Relaxed crystal structures

Mo2RuB2 (P4/mnc), relaxed in r2SCAN:
{"group": "P4/mnc", "cell": {"a": 5.86, "c": 6.399}, "sites": [["Ru", "4e", 0, 0, 0.2117], ["Mo", "8h", 0.1907, 0.6586, 0], ["B", "8g", 0.3874, 0.8874, 0.25]]}
